Relaxed point defects in Ti2Ge2N (P63/mmc)

Each is one defect in a periodic cell, named by the atoms that it adds and removes. Nearby atoms may have rearranged, and its site needn't be the most stable one. Unless it was free, the lattice is the bulk crystal's, which may come from another functional.

One Ge vacancy (Ge35N18Ti36), relaxed in PBEsol:
89
Lattice="-9.011 0 0 4.5055 -7.8037 0 0 0 17.4759" pbc="T T T"
N -3.002 -5.202 0.013
N 3.002 -5.202 0.013
N 0 -0.001 0.013
Ti -4.505 -0.867 1.148
Ti -4.505 -6.07 1.179
Ti -1.5 -6.07 1.165
Ti 1.5 -6.07 1.165
Ti -6.008 -3.466 1.165
Ti -3.003 -3.466 1.165
Ti 0 -3.468 1.156
Ti -7.508 -0.869 1.165
Ti -1.503 -0.869 1.165
Ge -2.999 -6.94 3.158
Ge 0 -6.938 3.155
Ge 2.999 -6.94 3.158
Ge -4.505 -4.33 3.158
Ge -1.499 -4.334 3.154
Ge 1.499 -4.334 3.154
Ge -6.006 -1.733 3.155
Ge -3.005 -1.733 3.155
Ge 0 -1.738 3.154
Ge -3.007 -6.935 5.579
Ge 0 -6.943 5.582
Ge 3.007 -6.935 5.579
Ge -4.505 -4.339 5.579
Ge -1.495 -4.331 5.581
Ge 1.495 -4.331 5.581
Ge -6.002 -1.731 5.582
Ge -3.009 -1.731 5.582
Ge 0 -1.742 5.581
Ti -4.505 -6.07 7.559
Ti -1.496 -6.065 7.58
Ti 1.496 -6.065 7.58
Ti -6.014 -3.465 7.58
Ti -2.997 -3.465 7.58
Ti 0 -3.468 7.593
Ti -7.51 -0.875 7.58
Ti -4.505 -0.867 7.59
Ti -1.501 -0.875 7.58
N -2.995 -5.198 8.72
N 2.995 -5.198 8.72
N 0 -0.01 8.72
N -1.513 -7.797 8.757
N 1.513 -7.797 8.757
N 0 -5.198 8.758
N -4.505 -2.615 8.757
N -1.498 -2.604 8.758
N 1.498 -2.604 8.758
Ti -3.016 -6.929 9.837
Ti 3.016 -6.929 9.837
Ti -4.505 -4.35 9.837
Ti 0 -6.926 9.899
Ti -1.517 -4.344 9.919
Ti 1.517 -4.344 9.919
Ti -6.017 -1.74 9.899
Ti -2.994 -1.74 9.899
Ti 0 -1.716 9.919
Ge -1.66 -6.104 11.89
Ge 1.66 -6.104 11.89
Ge -5.899 -3.588 11.89
Ge -3.112 -3.588 11.89
Ge 0 -3.468 11.894
Ge -4.505 -0.867 11.882
Ge -7.559 -0.713 11.89
Ge -1.452 -0.713 11.89
Ge -4.505 -6.07 14.147
Ge -1.542 -6.077 14.32
Ge 1.542 -6.077 14.32
Ge -5.981 -3.499 14.32
Ge -3.03 -3.499 14.32
Ge 0 -3.468 14.317
Ge -4.505 -0.867 14.315
Ge -7.522 -0.829 14.32
Ge -1.489 -0.829 14.32
Ti -3.015 -6.93 16.346
Ti 0 -6.933 16.318
Ti 3.015 -6.93 16.346
Ti -4.505 -4.348 16.346
Ti -1.509 -4.34 16.317
Ti 1.509 -4.34 16.317
Ti -6.01 -1.736 16.318
Ti -3 -1.736 16.318
Ti 0 -1.725 16.317
N 0 -5.202 17.472
N -4.505 -2.599 17.474
N -1.502 -2.601 17.472
N 1.502 -2.601 17.472
N -6.005 -0.001 17.474
N -3.005 -0.001 17.474
